Relaxed structures: amorphous Ti81Si19 oxide

A learned potential made each cell by melting and quenching, and DFT then relaxed it at 0 K.

A cell of the glass, with its volume free (O66Si6Ti27), relaxed in r2SCAN+rVV10:
99
Lattice="10.6777 0 0 0 10.6777 0 0 0 10.6777" pbc="T T T"
O 6.051 5.21 0.172
Si 2.255 10.568 0.317
Ti 3.002 7.397 0.501
O 0.969 5.421 0.576
O 4.819 7.878 0.685
O 0.737 0.25 0.833
O 1.618 2.632 0.84
O 6.058 10.543 0.945
Ti 10.548 1.818 1.087
O 8.598 9.666 1.312
O 3.283 0.203 1.534
Ti 2.898 3.8 1.524
O 3.764 5.65 1.642
O 7.238 7.014 1.571
Ti 5.489 6.244 1.993
O 8.577 1.624 2.067
O 1.974 7.338 2.088
Ti 0.314 5.879 2.286
Ti 7.159 0.256 2.362
O 10.149 7.644 2.371
O 4.245 3.155 2.464
Ti 8.287 8.175 2.547
O 9.439 4.928 2.613
O 1.802 4.6 2.811
O 10.612 2.207 3.019
Si 2.879 0.116 3.094
O 6.268 4.939 3.093
O 1.55 9.865 3.224
O 6.069 1.347 3.278
O 7.11 9.33 3.28
O 4.797 7.207 3.395
Ti 2.825 6.142 3.579
O 2.486 1.544 3.723
Si 9.019 2.092 3.688
Ti 5.632 3.049 3.704
Ti 0.828 8.274 3.659
Ti 8.093 5.096 3.763
O 4.121 10.115 3.88
O 7.761 3.197 3.993
O 0.885 6.366 4.055
O 8.001 7.001 4.053
O 8.649 0.637 4.373
O 2.614 7.903 4.648
Ti 4.305 8.512 4.63
Ti 1.035 2.086 4.667
O 10.103 8.815 4.726
O 3.663 5.196 4.759
O 9.833 2.728 5.165
O 4.879 3.072 5.298
O 8.775 5.223 5.522
O 0.576 0.541 5.577
O 1.829 3.291 5.715
Ti 9.255 10.105 5.661
Ti 8.025 7.289 5.945
O 7.775 9.092 5.999
Ti 3.423 3.962 6.186
O 4.925 8.823 6.291
O 6.468 6.371 6.428
Ti 8.91 3.672 6.498
O 2.985 0.265 6.759
O 7.099 3.776 6.972
O 2.853 5.498 7.122
O 9.396 7.313 7.103
Ti 1.251 0.028 7.235
O 5.757 0.928 7.16
Ti 4.547 10.247 7.319
O 10.004 9.999 7.394
Si 6.529 5.196 7.537
O 8.618 1.804 7.592
O 1.552 8.946 7.693
O 3.518 2.8 7.802
O 9.836 4.015 8.035
Ti 10.619 8.199 8.118
O 0.885 1.65 8.295
Ti 6.901 1.532 8.363
O 5.181 4.838 8.373
Si 2.175 5.692 8.538
O 0.694 6.427 8.646
O 7.545 5.754 8.669
Ti 9.939 2.222 8.841
O 4.65 9.627 9.031
O 1.623 4.223 9.088
Ti 2.603 2.567 9.234
O 7.217 10.672 9.264
O 6.315 2.791 9.598
O 3.098 6.429 9.641
O 2.755 0.777 9.739
O 10.003 8.732 9.737
Si 5.358 4.088 9.837
Ti 10.549 5.02 9.872
O 7.277 8.281 9.962
O 9.465 0.959 10.155
Ti 8.72 9.885 10.205
Ti 7.531 6.458 10.32
O 3.897 3.597 10.394
Ti 5.727 9.274 10.402
O 10.068 3.267 10.459
O 9.226 6.037 10.624
O 2.324 8.983 10.644

A cell of the glass, with its volume free (O68Si7Ti27), relaxed in r2SCAN+rVV10:
102
Lattice="10.6765 0 0 0 10.6765 0 0 0 10.6765" pbc="T T T"
Ti 4.142 6.421 0.106
O 7.745 9.792 0.074
Si 1.168 5.562 0.719
Ti 7.666 5.784 0.711
Ti 3.274 0.842 0.922
O 9.36 2.161 1.151
O 5.983 3.178 1.228
O 0.037 6.478 1.447
O 6.914 7.423 1.57
O 3.494 2.518 1.671
Ti 7.472 9.267 1.809
O 4.352 6.362 1.918
O 2.01 4.953 1.988
O 0.911 2.383 2.121
O 5.007 0.672 2.293
O 8.095 5.097 2.375
O 1.101 8.824 2.452
Si 10.065 1.939 2.591
Ti 5.253 2.398 2.647
O 8.997 8.631 2.604
O 5.719 9.142 2.666
O 2.752 10.606 2.652
Ti 2.316 3.455 2.846
Ti 10.537 7.595 2.849
Ti 5.522 7.285 2.917
O 10.262 0.4 3.122
O 7.66 10.643 3.147
Ti 4.25 10.013 3.545
O 9.352 2.736 3.779
Ti 1.056 10.095 3.766
O 4.007 3.209 3.867
Si 8.031 5.62 3.904
O 4.11 8.071 4.035
O 6.654 6.471 4.087
O 9.402 6.496 4.168
O 1.276 6.774 4.198
O 6.382 2.469 4.296
Ti 8.817 10.06 4.381
O 1.488 3.627 4.482
O 10.494 9.029 4.656
O 4.423 0.47 5.006
O 1.431 1.003 5.037
Ti 8.087 2.702 5.102
O 7.993 4.512 5.088
Ti 2.647 7.547 5.144
O 2.477 9.486 5.126
O 9.073 0.81 5.616
Si 1.508 2.528 5.634
Ti 4.834 2.782 5.551
O 7.759 9.076 5.596
Ti 10.642 6.653 5.682
O 4.996 4.437 6.072
Ti 3.005 0.308 6.178
O 3.024 2.312 6.303
O 0.277 5.096 6.364
O 3.521 6.595 6.434
O 1.32 7.62 6.565
O 5.805 1.805 6.802
O 0.398 2.693 6.786
O 6.392 7.109 6.799
O 9.155 7.177 6.81
Si 7.731 8.001 6.777
O 8.388 2.735 6.971
Ti 5.234 5.805 7.28
Ti 9.733 1.234 7.37
O 0.632 0.196 7.681
O 3.75 0.087 7.806
Ti 0.263 4.313 8.083
Ti 2.369 6.901 8.128
O 6.39 4.659 8.268
O 9.206 5.096 8.342
O 8.582 0.263 8.411
O 2.131 4.154 8.409
O 7.92 8.451 8.38
Ti 5.475 1.315 8.471
Ti 7.986 3.747 8.561
O 0.631 6.255 8.601
O 2.555 8.604 8.614
O 4.122 6.265 8.703
O 6.039 10.14 8.716
Ti 9.61 7.101 8.826
O 9.964 2.696 8.941
O 4.373 2.784 8.93
Si 7.597 9.881 9.151
O 6.778 2.263 9.32
O 10.479 8.619 9.317
Ti 0.927 10.008 9.29
Ti 4.022 9.621 9.499
Si 2.986 3.394 9.553
Ti 5.762 3.792 10.215
O 2.154 2.177 10.265
O 0.14 0.538 10.372
O 4.604 0.577 10.401
O 7.816 4.194 10.389
O 8.778 6.755 10.354
O 4.594 8.225 10.431
O 0.513 4.332 10.545
O 3.836 4.4 10.543
O 2.467 10.135 10.517
Ti 0.08 2.346 10.638
O 5.929 5.663 10.638
O 2.246 6.487 10.564

A cell of the glass, with its volume free (O66Si6Ti27), relaxed in r2SCAN+rVV10:
99
Lattice="10.4655 0 0 0 10.4655 0 0 0 10.4655" pbc="T T T"
O 9.13 6.365 0.086
Ti 2.408 7.043 0.076
O 4.702 10.355 0.073
Ti 7.979 7.753 0.349
Ti 0.511 9.517 0.287
O 6.301 7.024 0.436
O 7.061 10.014 0.518
Ti 8.402 3.581 0.552
O 1.298 5.753 0.751
Ti 8.605 0.543 1.216
O 3.808 6.451 1.174
O 5.867 1.689 1.338
O 1.977 2.93 1.275
O 9.361 8.915 1.284
O 6.895 4.122 1.433
O 1.96 8.463 1.416
O 0.213 0.508 1.603
Ti 0.791 4.29 1.56
Si 5.247 7.076 1.632
Ti 1.977 1.201 1.657
Ti 5.546 10.302 1.893
O 8.746 2.219 2.102
O 3.597 0.492 2.239
Si 5.894 3.075 2.18
O 9.51 4.464 2.151
O 5.06 8.561 2.246
O 4.42 3.702 2.331
O 7.739 7.511 2.544
O 5.579 6.117 2.93
O 7.731 10.348 2.865
Ti 1.958 8.043 3.193
O 1.884 4.766 3.341
O 0.207 7.738 3.331
Ti 9.116 8.726 3.257
Ti 3.886 5.115 3.357
O 1.732 1.344 3.551
O 6.634 2.807 3.626
Ti 8.552 3.463 3.593
O 5.415 0.442 3.68
O 3.269 6.93 3.935
Ti 7.114 6.649 4.073
O 9.965 10.149 4.137
Ti 3.558 0.578 4.206
O 7.901 5.077 4.265
O 2.623 9.317 4.256
O 0.002 3.353 4.36
Ti 7.117 0.867 4.523
Ti 0.128 1.306 4.497
O 8.688 1.905 4.735
Si 1.024 4.555 4.739
O 8.49 7.837 4.849
O 4.561 4.646 4.877
O 0.133 5.843 5.124
O 3.698 2.078 5.172
Ti 4.101 8.068 5.315
O 5.846 7.272 5.463
O 4.397 9.878 5.731
O 7.224 9.971 5.677
O 0.968 0.929 6.048
O 6.04 1.61 5.957
Ti 4.962 3.194 5.972
O 1.952 4.314 6.032
Ti 9.791 7.133 6.018
O 0.706 8.528 6.074
O 3.135 7.411 6.625
O 6.581 3.864 6.779
Si 0.654 10 6.789
O 8.274 6.362 6.944
Ti 5.879 10.41 6.893
O 9.6 10.073 7.355
Ti 6.597 7.274 7.507
O 4.166 3.838 7.56
O 5.681 8.772 7.749
Ti 2.444 4.398 7.779
O 0.05 6.999 7.78
Ti 1.81 7.74 7.881
O 1.874 9.746 7.86
O 10.308 4.625 8.131
O 9.647 2.043 8.216
O 7.309 0.549 8.313
O 4.673 0.704 8.27
O 5.667 6.04 8.331
Ti 6.197 4.256 8.431
Si 8.94 0.604 8.463
O 1.706 2.968 8.632
Ti 9.109 6.007 8.726
Si 0.104 3.207 8.838
O 2.352 6.006 8.75
O 7.901 7.726 8.945
Ti 3.457 10.094 9.231
O 7.907 4.481 9.283
O 3.335 8.25 9.289
O 5.666 2.832 9.482
O 0.902 8.092 9.713
Ti 6.073 1.125 9.789
O 9.533 10.43 9.848
O 2.035 0.223 10.361
O 7.964 1.878 10.352
O 10.269 3.436 10.437

A cell of the glass, with its volume free (O66Si6Ti27), relaxed in r2SCAN+rVV10:
99
Lattice="10.4937 0 0 0 10.4937 0 0 0 10.4937" pbc="T T T"
Ti 5.158 8.316 0.083
Ti 0.091 7.762 0.156
O 6.457 6.474 0.421
O 7.112 2.965 0.515
O 6.389 9.565 0.588
Ti 8.754 3.843 0.698
O 0.162 3.519 0.805
O 2.747 0.755 0.899
O 4.855 2.301 1.068
Ti 8.323 9.617 1.081
O 0.558 6.395 1.217
O 3.564 5.127 1.371
O 10.043 8.996 1.486
Ti 1.357 10.049 1.628
Ti 1.51 4.883 1.659
Si 7.028 6.491 1.934
O 4.693 8.32 1.868
O 0.193 0.856 2.061
Ti 6.733 1.899 2.156
O 8.765 2.697 2.218
O 8.236 5.425 2.231
Ti 3.526 1.764 2.294
O 2.08 2.975 2.332
O 7.515 8.012 2.265
O 1.909 8.446 2.267
O 7.619 0.217 2.42
Ti 5.907 9.469 2.629
Ti 0.051 2.52 2.705
O 5.168 0.693 2.854
O 5.815 6.019 2.973
O 0.118 4.584 3.05
Ti 4.071 5.264 3.199
O 2.454 0.28 3.324
O 2.281 6.032 3.279
Si 1.624 7.517 3.532
O 6.657 2.89 3.556
O 4.221 3.547 3.732
Ti 9.447 5.868 3.745
O 0.046 7.3 3.843
O 5.886 8.669 4.29
O 10.429 2.305 4.517
O 2.414 8.375 4.712
O 7.842 6.442 4.841
Ti 6.039 6.977 4.802
Si 2.452 10.06 4.807
O 4.211 6.195 4.911
Ti 5.6 3.072 5.091
O 9.667 5.034 5.396
O 3.742 0.128 5.564
O 1.867 4.205 5.596
O 6.413 4.507 5.739
O 1.125 10.453 5.674
O 6.153 1.49 5.832
Ti 0.173 3.485 5.809
O 4.102 2.764 6.437
Ti 2.975 6.614 6.363
Ti 8.006 5.193 6.488
O 1.159 6.657 6.456
O 5.94 7.261 6.582
Ti 4.805 0.868 6.847
O 8.776 3.393 6.834
O 1.037 2.365 7.107
Ti 2.674 3.608 7.124
O 7.862 8.991 7.296
Ti 0.753 0.469 7.367
O 3.295 8.016 7.364
Si 6.331 8.511 7.513
O 5.426 9.803 7.454
O 9.246 0.976 7.671
O 3.274 5.325 7.715
O 9.194 6.444 7.661
Si 0.313 6.221 7.778
O 0.583 4.605 7.986
O 0.08 9.371 8.035
Si 8.501 2.384 8.093
O 7.147 5.254 8.132
O 2.467 10.442 8.052
O 6.951 2.241 8.457
Ti 8.919 9.726 8.56
O 4.582 1.412 8.837
O 2.685 2.948 8.97
O 0.972 7.09 9.013
O 6.291 7.858 8.995
Ti 2.625 8.502 9.009
Ti 7.749 6.454 9.309
O 9.28 3.01 9.392
Ti 0.762 3.268 9.446
Ti 2.843 1.03 9.511
O 0.954 1.389 9.48
O 5.057 4.287 9.538
Ti 5.675 2.651 9.758
O 3.923 9.501 9.838
Ti 3.553 5.239 9.886
O 3.649 7.064 9.867
O 8.861 8.126 9.877
O 8.603 0.174 10.154
O 1.813 4.75 10.239
O 8.876 5.469 10.291
O 1.394 9.154 10.355

A cell of the glass, with its volume free (O68Si7Ti27), relaxed in r2SCAN+rVV10:
102
Lattice="10.7076 0 0 0 10.7076 0 0 0 10.7076" pbc="T T T"
Si 7.579 6.83 0.284
Ti 4.342 7.204 0.354
O 8.441 5.488 0.473
O 6.027 6.411 0.489
Ti 5.471 10.528 0.486
O 1.373 9.76 0.677
O 2.489 7.363 0.789
O 0.763 1.749 0.919
Si 8.85 4.019 0.979
O 8.813 0.925 1.193
Ti 10.583 0.154 1.25
Ti 0.876 7.938 1.435
O 7.941 7.928 1.429
O 4.7 8.929 1.486
O 7.531 3.304 1.617
O 2.22 3.558 1.694
Ti 5.824 4.357 1.697
O 4.128 5.677 1.819
O 5.978 0.79 1.969
O 10.148 4.22 1.97
O 10.359 9.238 2.332
O 3.236 1.066 2.504
O 10.132 6.923 2.537
Ti 1.75 1.976 2.57
O 4.753 3.351 2.725
Ti 7.717 1.141 2.82
Ti 3.102 4.731 2.871
O 6.601 5.482 2.936
Si 10.583 5.436 3.011
O 1.483 5.639 3.038
Ti 8.665 8.382 2.978
O 0.48 0.609 3.061
O 2.15 8.648 3.137
Ti 4.079 8.869 3.218
O 8.069 10.139 3.201
Ti 4.734 1.418 3.655
O 4.971 7.441 3.883
Ti 0.893 9.723 3.937
O 9.017 2.157 3.962
Si 6.33 6.547 4.107
O 4.661 10.268 4.081
O 1.273 2.819 4.249
O 7.642 7.506 4.196
O 6.577 1.573 4.277
O 9.865 4.935 4.372
O 3.409 4.811 4.812
Ti 10.21 3.223 4.936
O 3.848 2.182 4.999
O 10.359 8.972 5.087
O 1.976 10.541 5.144
O 5.976 5.73 5.482
Ti 7.821 1.74 5.739
Ti 2.582 3.299 5.826
O 8.84 0.189 5.854
O 7.502 3.657 5.855
O 0.856 4.216 6.171
Ti 4.302 5.617 6.353
Si 9.848 9.805 6.427
O 9.599 2.483 6.554
Si 1.991 0.206 6.706
O 7.794 6.717 6.835
O 3.745 7.25 6.858
O 6.615 1.232 6.996
O 2.159 1.792 7.036
Ti 7.313 4.947 7.036
O 3.255 4.297 7.241
O 0.538 10.278 7.226
O 5.911 8.87 7.495
O 3.314 10.343 7.495
Si 0.298 4.779 7.578
O 9.371 4.823 7.635
O 9.114 8.999 7.608
O 5.506 5.094 7.833
Ti 7.557 8.086 7.883
Ti 4.171 8.679 7.933
O 1.023 6.109 8.063
O 4.685 2.441 8.408
Ti 9.309 2.987 8.492
Ti 6.477 2.072 8.572
O 0.473 3.497 8.635
O 7.494 3.633 8.565
O 8.569 1.311 8.741
O 2.12 8.414 8.885
Ti 3.137 1.411 9.01
Ti 4.283 4.266 9.177
O 1.527 0.595 9.316
O 7.799 7.344 9.497
Ti 0.909 9.625 9.557
O 3.499 5.925 9.703
Ti 1.703 6.688 9.656
O 4.61 8.317 9.682
O 2.713 3.083 9.791
O 4.063 0.411 10.187
O 6.522 1.308 10.223
O 9.885 10.169 10.217
Ti 8.193 0.282 10.257
O 9.59 3.243 10.446
O 0.22 7.713 10.467
O 6.951 9.68 10.484
Ti 1.03 3.48 10.622
O 5.308 3.977 10.569
O 1.004 5.207 10.651

A cell of the glass, with its volume free (O66Si6Ti27), relaxed in r2SCAN+rVV10:
99
Lattice="10.5715 0 0 0 10.5715 0 0 0 10.5715" pbc="T T T"
O 8.596 6.844 0.047
O 0.148 5.899 0.114
Si 4.818 6.858 0.1
O 1.661 7.955 0.192
O 4.269 10.302 0.235
Ti 2.04 5.646 0.408
Ti 7.659 8.417 0.437
Si 2.68 2.523 0.738
O 4.261 2.887 0.69
O 6.821 10.249 0.721
Si 8.169 0.6 0.82
O 1.891 3.941 0.837
O 5.912 7.896 0.751
O 3.687 6.328 1.107
O 9.08 9.842 1.25
O 6.872 3.991 1.256
Ti 9.836 6.577 1.698
Ti 5.219 9.993 1.777
Ti 8.551 3.549 1.854
O 7.925 1.636 2.035
O 1.112 9.928 1.961
O 2.275 1.78 2.116
Ti 1.899 8.395 2.136
O 8.158 7.637 2.236
O 1.395 6.315 2.287
O 10.225 2.73 2.357
O 3.661 9.003 2.479
O 5.394 0.955 2.621
O 9.223 5.214 2.613
O 10.532 7.982 2.889
Ti 10.013 9.706 2.85
O 5.934 8.873 3.257
Ti 1.021 2.322 3.366
Ti 6.488 1.972 3.728
O 6.605 5.879 3.748
O 7.725 3.416 3.75
O 1.673 4.055 3.849
Ti 7.296 7.702 3.823
O 0.054 0.43 4
Ti 1.958 5.745 3.99
O 3.776 5.935 4.028
O 2.229 8.257 4.246
O 8.49 9.389 4.174
Ti 4.21 8.695 4.348
O 5.079 2.647 4.688
Ti 7.968 4.946 4.781
O 2.247 1.478 4.853
O 7.227 0.938 5.018
O 4.484 10.32 5.029
Ti 5.186 5.767 5.134
O 8.51 6.827 5.094
O 5.669 7.585 5.235
O 0.015 2.508 5.26
Ti 3.881 1.447 5.482
Si 8.09 10.248 5.505
O 9.621 4.753 5.645
Ti 0.478 0.769 5.809
O 1.38 6.289 5.781
O 6.662 4.839 6.091
Ti 1.834 8.328 6.121
O 10.421 8.278 6.249
O 3.691 8.282 6.319
Ti 9.926 6.526 6.424
O 9.363 0.033 6.48
O 7.339 9.244 6.558
O 1.7 10.126 6.58
Ti 10.569 3.475 6.838
O 4.223 5.538 6.754
O 1.872 3.923 6.969
Ti 5.593 8.523 7.039
O 3.635 1.532 7.3
O 0.737 1.698 7.522
Ti 2.435 5.5 7.492
O 9.065 2.79 7.636
O 10.496 5.222 7.949
O 6.078 7.136 7.891
O 8.968 7.1 7.946
Ti 9.097 8.964 7.917
Ti 5.993 5.149 8.009
O 1.754 7.482 8
O 5.095 9.841 8.242
Ti 2.23 1.033 8.27
O 5.157 3.738 8.513
O 7.71 4.732 8.731
O 0.021 9.202 8.952
O 2.541 9.765 9.031
Si 1.45 8.5 9.244
Ti 8.372 2.717 9.294
O 2.64 5.382 9.272
O 7.949 9.046 9.295
Ti 9.283 5.555 9.379
Si 4.136 9.465 9.462
O 4.099 7.853 9.592
O 6.691 2.262 9.786
O 2.277 1.793 9.905
O 5.559 5.603 9.99
O 8.977 1.175 10.13
Ti 5.665 3.627 10.446
O 9.193 3.878 10.535
